Relaxed structures from a DFT study of these cases:
- a 2-atom Mo cluster on Ta(110)
- a single Mo adatom on Ta(110)
- a 3-atom Mo cluster on Ta(110)
- a 4-atom Mo cluster on Ta(110)
- a 5-atom Mo cluster on Ta(110)
- a 6-atom Mo cluster on Ta(110)

They can include metastable forms and reference structures, such as a clean host or a free molecule. Learned potentials proposed many of the starting structures, and made any amorphous part.

A slab (Mo6Ta96), relaxed in r2SCAN+rVV10 with the first 48 atoms held:
102
Lattice="11.4114 -8.0691 0 7.6076 10.7588 0 0 0 25.5" pbc="T T F"
Ta 7.608 -5.379 2
Ta 10.46 -5.379 2
Ta 3.804 -2.69 2
Ta 6.657 -2.69 2
Ta 9.51 -2.69 2
Ta 12.362 -2.69 2
Ta 0 0 2
Ta 2.853 0 2
Ta 5.706 0 2
Ta 8.559 0 2
Ta 11.411 0 2
Ta 14.264 0 2
Ta 1.902 2.69 2
Ta 4.755 2.69 2
Ta 7.608 2.69 2
Ta 10.46 2.69 2
Ta 13.313 2.69 2
Ta 16.166 2.69 2
Ta 3.804 5.379 2
Ta 6.657 5.379 2
Ta 9.51 5.379 2
Ta 12.362 5.379 2
Ta 5.706 8.069 2
Ta 8.559 8.069 2
Ta 9.51 -6.724 4.329
Ta 5.706 -4.035 4.329
Ta 8.559 -4.035 4.329
Ta 11.411 -4.035 4.329
Ta 1.902 -1.345 4.329
Ta 4.755 -1.345 4.329
Ta 7.608 -1.345 4.329
Ta 10.46 -1.345 4.329
Ta 13.313 -1.345 4.329
Ta 0.951 1.345 4.329
Ta 3.804 1.345 4.329
Ta 6.657 1.345 4.329
Ta 9.51 1.345 4.329
Ta 12.362 1.345 4.329
Ta 15.215 1.345 4.329
Ta 2.853 4.035 4.329
Ta 5.706 4.035 4.329
Ta 8.559 4.035 4.329
Ta 11.411 4.035 4.329
Ta 14.264 4.035 4.329
Ta 4.755 6.724 4.329
Ta 7.608 6.724 4.329
Ta 10.46 6.724 4.329
Ta 6.657 9.414 4.329
Ta 10.464 -5.389 6.645
Ta 9.523 -2.675 6.605
Ta 12.374 -2.699 6.634
Ta 0.014 0.001 6.638
Ta 8.524 -0.014 6.604
Ta 11.422 -0.025 6.582
Ta 10.462 2.71 6.57
Ta 13.357 2.722 6.607
Ta 16.189 2.677 6.639
Ta 15.189 5.341 6.59
Ta 12.357 5.41 6.63
Ta 5.711 8.056 6.648
Ta 8.558 8.071 6.631
Ta 3.795 -2.683 6.652
Ta 6.635 -2.684 6.652
Ta 2.859 0.008 6.653
Ta 5.695 0.013 6.675
Ta 14.293 0.004 6.661
Ta 1.906 2.693 6.67
Ta 4.742 2.693 6.698
Ta 7.582 2.701 6.658
Ta 3.813 5.378 6.675
Ta 6.654 5.375 6.686
Ta 9.49 5.385 6.652
Ta 8.506 -4.096 8.728
Ta 9.492 1.339 8.791
Ta 12.396 1.445 8.784
Ta 5.643 -3.971 8.921
Ta 4.7 -1.316 8.93
Ta 0.985 1.313 8.924
Ta 3.788 1.339 8.947
Ta 15.296 1.33 8.922
Ta 14.313 4.027 8.914
Ta 17.166 3.993 8.917
Ta 11.413 4.089 8.877
Ta 4.802 6.702 8.943
Ta 10.419 6.73 8.923
Ta 7.607 6.763 8.911
Ta 6.674 9.424 8.881
Ta 9.511 9.397 8.885
Ta 11.399 -4.069 8.997
Ta 14.247 -4.023 8.977
Ta 7.561 -1.339 9.007
Ta 10.487 -1.33 9.027
Ta 13.365 -1.306 8.994
Ta 6.62 1.38 8.985
Ta 5.675 4.049 8.97
Ta 8.545 4.044 8.989
Mo 9.334 -2.919 10.779
Mo 10.295 2.596 10.76
Mo 12.349 -2.638 10.947
Mo 8.727 0.151 10.904
Mo 11.69 0.344 10.862
Mo 10.501 -1.366 12.02

A slab (Mo6Ta96), relaxed in r2SCAN+rVV10 with the first 48 atoms held:
102
Lattice="11.4114 -8.0691 0 7.6076 10.7588 0 0 0 25.5" pbc="T T F"
Ta 7.608 -5.379 2
Ta 10.46 -5.379 2
Ta 3.804 -2.69 2
Ta 6.657 -2.69 2
Ta 9.51 -2.69 2
Ta 12.362 -2.69 2
Ta 0 0 2
Ta 2.853 0 2
Ta 5.706 0 2
Ta 8.559 0 2
Ta 11.411 0 2
Ta 14.264 0 2
Ta 1.902 2.69 2
Ta 4.755 2.69 2
Ta 7.608 2.69 2
Ta 10.46 2.69 2
Ta 13.313 2.69 2
Ta 16.166 2.69 2
Ta 3.804 5.379 2
Ta 6.657 5.379 2
Ta 9.51 5.379 2
Ta 12.362 5.379 2
Ta 5.706 8.069 2
Ta 8.559 8.069 2
Ta 9.51 -6.724 4.329
Ta 5.706 -4.035 4.329
Ta 8.559 -4.035 4.329
Ta 11.411 -4.035 4.329
Ta 1.902 -1.345 4.329
Ta 4.755 -1.345 4.329
Ta 7.608 -1.345 4.329
Ta 10.46 -1.345 4.329
Ta 13.313 -1.345 4.329
Ta 0.951 1.345 4.329
Ta 3.804 1.345 4.329
Ta 6.657 1.345 4.329
Ta 9.51 1.345 4.329
Ta 12.362 1.345 4.329
Ta 15.215 1.345 4.329
Ta 2.853 4.035 4.329
Ta 5.706 4.035 4.329
Ta 8.559 4.035 4.329
Ta 11.411 4.035 4.329
Ta 14.264 4.035 4.329
Ta 4.755 6.724 4.329
Ta 7.608 6.724 4.329
Ta 10.46 6.724 4.329
Ta 6.657 9.414 4.329
Ta 10.453 -5.396 6.642
Ta 3.801 -2.679 6.647
Ta 6.632 -2.682 6.647
Ta 9.506 -2.669 6.603
Ta 12.371 -2.694 6.616
Ta 8.543 0.007 6.634
Ta 11.395 -0.016 6.601
Ta 14.287 -0.01 6.646
Ta 1.908 2.693 6.602
Ta 10.453 2.702 6.647
Ta 13.341 2.723 6.585
Ta 16.183 2.674 6.636
Ta 15.177 5.343 6.588
Ta 9.498 5.384 6.637
Ta 12.344 5.388 6.631
Ta 5.713 8.056 6.642
Ta 8.564 8.078 6.632
Ta 7.609 10.754 6.64
Ta 2.871 0.009 6.656
Ta 5.698 0.006 6.691
Ta 4.774 2.68 6.704
Ta 7.608 2.69 6.679
Ta 3.828 5.382 6.659
Ta 6.655 5.366 6.659
Ta 8.478 -4.094 8.734
Ta 12.414 1.401 8.727
Ta 12.356 -6.713 8.9
Ta 1.942 -1.356 8.888
Ta 15.278 1.326 8.907
Ta 14.26 4.037 8.886
Ta 17.11 3.983 8.93
Ta 2.885 4.06 8.933
Ta 8.533 4.081 8.923
Ta 11.377 4.072 8.915
Ta 4.821 6.716 8.944
Ta 7.617 6.747 8.877
Ta 10.453 6.722 8.891
Ta 13.235 6.739 8.903
Ta 6.662 9.405 8.9
Ta 11.366 -4.068 8.957
Ta 7.565 -1.358 8.997
Ta 4.721 -1.34 8.961
Ta 10.457 -1.343 9.036
Ta 13.36 -1.325 8.982
Ta 3.783 1.348 8.993
Ta 6.669 1.339 8.99
Ta 9.528 1.384 8.995
Ta 5.754 4.027 8.967
Mo 13.16 -5.188 10.838
Mo 9.307 -2.948 10.806
Mo 11.601 0.291 10.805
Mo 12.378 -2.825 10.946
Mo 8.593 -0.026 10.963
Mo 10.416 -1.296 12.007

A slab (Mo6Ta96), relaxed in RPBE with the first 48 atoms held:
102
Lattice="11.5673 -8.1793 0 7.7115 10.9058 0 0 0 25.8483" pbc="T T F"
Ta 7.712 -5.453 2.027
Ta 10.603 -5.452 2.027
Ta 3.856 -2.727 2.027
Ta 6.748 -2.727 2.027
Ta 9.64 -2.727 2.027
Ta 12.531 -2.727 2.027
Ta 0 0 2.027
Ta 2.892 0 2.027
Ta 5.784 0 2.027
Ta 8.676 0 2.027
Ta 11.567 0 2.027
Ta 14.459 0 2.027
Ta 1.928 2.727 2.027
Ta 4.82 2.727 2.027
Ta 7.712 2.727 2.027
Ta 10.603 2.727 2.027
Ta 13.495 2.727 2.027
Ta 16.387 2.727 2.027
Ta 3.856 5.452 2.027
Ta 6.748 5.452 2.027
Ta 9.64 5.452 2.027
Ta 12.531 5.452 2.027
Ta 5.784 8.179 2.027
Ta 8.676 8.179 2.027
Ta 9.64 -6.816 4.388
Ta 5.784 -4.09 4.388
Ta 8.676 -4.09 4.388
Ta 11.567 -4.09 4.388
Ta 1.928 -1.363 4.388
Ta 4.82 -1.363 4.388
Ta 7.712 -1.363 4.388
Ta 10.603 -1.363 4.388
Ta 13.495 -1.363 4.388
Ta 0.964 1.363 4.388
Ta 3.856 1.363 4.388
Ta 6.748 1.363 4.388
Ta 9.64 1.363 4.388
Ta 12.531 1.363 4.388
Ta 15.423 1.363 4.388
Ta 2.892 4.09 4.388
Ta 5.784 4.09 4.388
Ta 8.676 4.09 4.388
Ta 11.567 4.09 4.388
Ta 14.459 4.09 4.388
Ta 4.82 6.816 4.388
Ta 7.712 6.816 4.388
Ta 10.603 6.816 4.388
Ta 6.748 9.542 4.388
Ta 10.609 -5.466 6.739
Ta 6.719 -2.724 6.739
Ta 9.637 -2.741 6.676
Ta 12.551 -2.742 6.708
Ta 0.006 -0.001 6.729
Ta 2.895 0.004 6.742
Ta 8.649 0 6.677
Ta 11.594 0 6.677
Ta 7.692 2.742 6.708
Ta 10.606 2.741 6.676
Ta 13.524 2.724 6.74
Ta 16.394 2.727 6.733
Ta 15.418 5.444 6.731
Ta 9.634 5.466 6.739
Ta 12.537 5.462 6.731
Ta 5.781 8.176 6.742
Ta 8.67 8.18 6.729
Ta 11.56 8.179 6.733
Ta 5.766 0.012 6.765
Ta 14.477 -0.012 6.765
Ta 1.937 2.72 6.767
Ta 4.805 2.736 6.771
Ta 3.87 5.444 6.771
Ta 6.739 5.46 6.767
Ta 10.59 -1.351 8.927
Ta 9.653 1.352 8.928
Ta 5.749 -4.057 9.02
Ta 8.67 -4.106 8.998
Ta 4.762 -1.358 9.026
Ta 0.995 1.317 9.016
Ta 3.841 1.366 9.046
Ta 15.481 1.358 9.026
Ta 18.313 1.381 8.996
Ta 11.573 4.106 8.998
Ta 14.495 4.057 9.02
Ta 17.371 4.07 9.028
Ta 4.834 6.813 9.045
Ta 10.584 6.836 9.027
Ta 7.681 6.863 9.016
Ta 9.642 9.524 8.996
Ta 11.555 -4.079 9.09
Ta 7.666 -1.367 9.06
Ta 13.471 -1.395 9.107
Ta 6.772 1.395 9.107
Ta 12.577 1.366 9.06
Ta 2.903 4.075 9.064
Ta 5.772 4.104 9.064
Ta 8.688 4.079 9.09
Mo 9.754 -2.596 11.001
Mo 10.49 2.597 11
Mo 12.22 -2.571 11.138
Mo 11.397 -0.097 11.073
Mo 8.843 0.098 11.072
Mo 8.023 2.571 11.138

A slab (Mo6Ta96), relaxed in PBEsol with the first 48 atoms held:
102
Lattice="11.3674 -8.038 0 7.5783 10.7173 0 0 0 25.4016" pbc="T T F"
Ta 7.579 -5.358 1.992
Ta 10.42 -5.358 1.992
Ta 3.789 -2.68 1.992
Ta 6.631 -2.68 1.992
Ta 9.473 -2.68 1.992
Ta 12.314 -2.68 1.992
Ta 0 0 1.992
Ta 2.842 0 1.992
Ta 5.684 0 1.992
Ta 8.526 0 1.992
Ta 11.367 0 1.992
Ta 14.209 0 1.992
Ta 1.895 2.68 1.992
Ta 4.737 2.68 1.992
Ta 7.579 2.68 1.992
Ta 10.42 2.68 1.992
Ta 13.262 2.68 1.992
Ta 16.104 2.68 1.992
Ta 3.789 5.358 1.992
Ta 6.631 5.358 1.992
Ta 9.473 5.358 1.992
Ta 12.314 5.358 1.992
Ta 5.684 8.038 1.992
Ta 8.526 8.038 1.992
Ta 9.473 -6.698 4.312
Ta 5.684 -4.019 4.312
Ta 8.526 -4.019 4.312
Ta 11.367 -4.019 4.312
Ta 1.895 -1.34 4.312
Ta 4.737 -1.34 4.312
Ta 7.579 -1.34 4.312
Ta 10.42 -1.34 4.312
Ta 13.262 -1.34 4.312
Ta 0.947 1.34 4.312
Ta 3.789 1.34 4.312
Ta 6.631 1.34 4.312
Ta 9.473 1.34 4.312
Ta 12.314 1.34 4.312
Ta 15.156 1.34 4.312
Ta 2.842 4.019 4.312
Ta 5.684 4.019 4.312
Ta 8.526 4.019 4.312
Ta 11.367 4.019 4.312
Ta 14.209 4.019 4.312
Ta 4.737 6.698 4.312
Ta 7.579 6.698 4.312
Ta 10.42 6.698 4.312
Ta 6.631 9.378 4.312
Ta 10.428 -5.372 6.621
Ta 6.601 -2.675 6.621
Ta 9.47 -2.693 6.56
Ta 12.34 -2.699 6.589
Ta 0.007 -0.001 6.611
Ta 2.845 0.005 6.623
Ta 5.663 0.014 6.647
Ta 8.496 0.002 6.557
Ta 11.397 -0.002 6.557
Ta 14.23 -0.014 6.647
Ta 7.553 2.699 6.59
Ta 10.423 2.693 6.56
Ta 13.292 2.675 6.621
Ta 16.111 2.681 6.612
Ta 9.464 5.371 6.622
Ta 12.32 5.365 6.615
Ta 15.151 5.352 6.615
Ta 5.68 8.033 6.623
Ta 8.519 8.039 6.611
Ta 11.36 8.036 6.612
Ta 1.905 2.673 6.653
Ta 4.719 2.69 6.658
Ta 3.807 5.349 6.658
Ta 6.621 5.365 6.653
Ta 10.411 -1.326 8.757
Ta 9.482 1.326 8.756
Ta 17.997 1.356 8.843
Ta 9.475 9.362 8.843
Ta 9.494 -6.715 8.876
Ta 5.649 -3.989 8.872
Ta 8.517 -4.039 8.853
Ta 11.355 -4.013 8.931
Ta 13.245 -1.364 8.947
Ta 4.68 -1.332 8.875
Ta 7.53 -1.349 8.903
Ta 0.978 1.292 8.869
Ta 3.773 1.345 8.9
Ta 12.363 1.348 8.904
Ta 15.214 1.333 8.875
Ta 6.648 1.364 8.948
Ta 2.854 4.009 8.922
Ta 5.672 4.03 8.922
Ta 8.538 4.012 8.932
Ta 11.376 4.039 8.852
Ta 14.244 3.989 8.873
Ta 4.754 6.694 8.9
Ta 7.548 6.745 8.87
Ta 10.399 6.715 8.875
Mo 9.595 -2.544 10.813
Mo 10.305 2.539 10.812
Mo 12.018 -2.521 10.942
Mo 11.2 -0.084 10.886
Mo 8.693 0.082 10.884
Mo 7.881 2.519 10.944

A slab (Mo6Ta96), relaxed in RPBE with the first 48 atoms held:
102
Lattice="11.5673 -8.1793 0 7.7115 10.9058 0 0 0 25.8483" pbc="T T F"
Ta 7.712 -5.453 2.027
Ta 10.603 -5.452 2.027
Ta 3.856 -2.727 2.027
Ta 6.748 -2.727 2.027
Ta 9.64 -2.727 2.027
Ta 12.531 -2.727 2.027
Ta 0 0 2.027
Ta 2.892 0 2.027
Ta 5.784 0 2.027
Ta 8.676 0 2.027
Ta 11.567 0 2.027
Ta 14.459 0 2.027
Ta 1.928 2.727 2.027
Ta 4.82 2.727 2.027
Ta 7.712 2.727 2.027
Ta 10.603 2.727 2.027
Ta 13.495 2.727 2.027
Ta 16.387 2.727 2.027
Ta 3.856 5.452 2.027
Ta 6.748 5.452 2.027
Ta 9.64 5.452 2.027
Ta 12.531 5.452 2.027
Ta 5.784 8.179 2.027
Ta 8.676 8.179 2.027
Ta 9.64 -6.816 4.388
Ta 5.784 -4.09 4.388
Ta 8.676 -4.09 4.388
Ta 11.567 -4.09 4.388
Ta 1.928 -1.363 4.388
Ta 4.82 -1.363 4.388
Ta 7.712 -1.363 4.388
Ta 10.603 -1.363 4.388
Ta 13.495 -1.363 4.388
Ta 0.964 1.363 4.388
Ta 3.856 1.363 4.388
Ta 6.748 1.363 4.388
Ta 9.64 1.363 4.388
Ta 12.531 1.363 4.388
Ta 15.423 1.363 4.388
Ta 2.892 4.09 4.388
Ta 5.784 4.09 4.388
Ta 8.676 4.09 4.388
Ta 11.567 4.09 4.388
Ta 14.459 4.09 4.388
Ta 4.82 6.816 4.388
Ta 7.712 6.816 4.388
Ta 10.603 6.816 4.388
Ta 6.748 9.542 4.388
Ta 10.607 -5.462 6.737
Ta 3.849 -2.719 6.743
Ta 6.73 -2.719 6.745
Ta 9.655 -2.711 6.696
Ta 12.54 -2.733 6.73
Ta 0.014 0.002 6.729
Ta 2.899 0.009 6.745
Ta 8.645 -0.018 6.696
Ta 11.576 -0.025 6.677
Ta 10.606 2.745 6.662
Ta 16.409 2.713 6.729
Ta 13.538 2.759 6.697
Ta 15.396 5.414 6.677
Ta 9.62 5.455 6.744
Ta 12.524 5.482 6.722
Ta 5.788 8.165 6.739
Ta 8.676 8.179 6.723
Ta 5.776 0.013 6.767
Ta 14.484 0.005 6.752
Ta 1.931 2.732 6.762
Ta 4.809 2.73 6.788
Ta 7.69 2.734 6.754
Ta 6.745 5.447 6.777
Ta 3.861 5.452 6.768
Ta 8.623 -4.153 8.845
Ta 9.625 1.354 8.923
Ta 12.559 1.468 8.912
Ta 5.724 -4.028 9.025
Ta 4.774 -1.332 9.031
Ta 0.997 1.336 9.027
Ta 15.5 1.349 9.025
Ta 17.399 4.046 9.02
Ta 11.563 4.135 9.004
Ta 14.504 4.085 9.005
Ta 4.859 6.792 9.046
Ta 7.709 6.846 9.018
Ta 10.564 6.823 9.022
Ta 6.766 9.549 8.987
Ta 9.641 9.529 8.993
Ta 11.55 -4.119 9.123
Ta 14.435 -4.07 9.091
Ta 7.681 -1.359 9.135
Ta 13.537 -1.321 9.116
Ta 3.846 1.365 9.051
Ta 6.719 1.385 9.101
Ta 5.756 4.097 9.068
Ta 8.671 4.096 9.104
Ta 10.63 -1.352 9.165
Mo 9.464 -2.963 10.935
Mo 10.438 2.623 10.913
Mo 11.823 0.343 11.019
Mo 12.517 -2.676 11.095
Mo 8.858 0.146 11.06
Mo 10.644 -1.398 12.197

A slab (Mo6Ta96), relaxed in PBEsol with the first 48 atoms held:
102
Lattice="11.3674 -8.038 0 7.5783 10.7173 0 0 0 25.4016" pbc="T T F"
Ta 7.579 -5.358 1.992
Ta 10.42 -5.358 1.992
Ta 3.789 -2.68 1.992
Ta 6.631 -2.68 1.992
Ta 9.473 -2.68 1.992
Ta 12.314 -2.68 1.992
Ta 0 0 1.992
Ta 2.842 0 1.992
Ta 5.684 0 1.992
Ta 8.526 0 1.992
Ta 11.367 0 1.992
Ta 14.209 0 1.992
Ta 1.895 2.68 1.992
Ta 4.737 2.68 1.992
Ta 7.579 2.68 1.992
Ta 10.42 2.68 1.992
Ta 13.262 2.68 1.992
Ta 16.104 2.68 1.992
Ta 3.789 5.358 1.992
Ta 6.631 5.358 1.992
Ta 9.473 5.358 1.992
Ta 12.314 5.358 1.992
Ta 5.684 8.038 1.992
Ta 8.526 8.038 1.992
Ta 9.473 -6.698 4.312
Ta 5.684 -4.019 4.312
Ta 8.526 -4.019 4.312
Ta 11.367 -4.019 4.312
Ta 1.895 -1.34 4.312
Ta 4.737 -1.34 4.312
Ta 7.579 -1.34 4.312
Ta 10.42 -1.34 4.312
Ta 13.262 -1.34 4.312
Ta 0.947 1.34 4.312
Ta 3.789 1.34 4.312
Ta 6.631 1.34 4.312
Ta 9.473 1.34 4.312
Ta 12.314 1.34 4.312
Ta 15.156 1.34 4.312
Ta 2.842 4.019 4.312
Ta 5.684 4.019 4.312
Ta 8.526 4.019 4.312
Ta 11.367 4.019 4.312
Ta 14.209 4.019 4.312
Ta 4.737 6.698 4.312
Ta 7.579 6.698 4.312
Ta 10.42 6.698 4.312
Ta 6.631 9.378 4.312
Ta 10.418 2.699 6.544
Ta 10.427 -5.368 6.618
Ta 3.781 -2.672 6.622
Ta 6.611 -2.668 6.625
Ta 9.488 -2.664 6.578
Ta 12.327 -2.689 6.614
Ta 0.015 0.001 6.609
Ta 2.849 0.008 6.625
Ta 5.675 0.016 6.649
Ta 8.493 -0.014 6.583
Ta 11.381 -0.026 6.555
Ta 14.236 0 6.634
Ta 1.902 2.685 6.647
Ta 7.548 2.692 6.635
Ta 13.306 2.709 6.577
Ta 16.127 2.667 6.608
Ta 15.131 5.321 6.56
Ta 9.45 5.364 6.623
Ta 12.308 5.386 6.607
Ta 5.689 8.023 6.62
Ta 8.526 8.04 6.606
Ta 4.724 2.682 6.676
Ta 3.797 5.354 6.653
Ta 6.629 5.354 6.66
Ta 8.47 -4.089 8.695
Ta 9.458 1.333 8.747
Ta 12.349 1.445 8.745
Ta 11.366 4.066 8.846
Ta 6.648 9.385 8.837
Ta 9.476 9.365 8.845
Ta 5.627 -3.958 8.875
Ta 4.687 -1.309 8.883
Ta 0.982 1.311 8.88
Ta 3.776 1.336 8.904
Ta 15.231 1.328 8.875
Ta 5.658 4.028 8.922
Ta 14.253 4.012 8.862
Ta 17.098 3.978 8.87
Ta 4.779 6.676 8.9
Ta 7.575 6.731 8.869
Ta 10.381 6.705 8.872
Ta 11.351 -4.051 8.962
Ta 14.19 -4.003 8.95
Ta 7.542 -1.337 8.977
Ta 10.451 -1.323 8.993
Ta 13.311 -1.299 8.955
Ta 6.603 1.364 8.957
Ta 8.515 4.028 8.953
Mo 9.297 -2.908 10.736
Mo 10.251 2.573 10.717
Mo 11.636 0.35 10.821
Mo 12.295 -2.628 10.904
Mo 8.714 0.14 10.864
Mo 10.465 -1.361 11.985
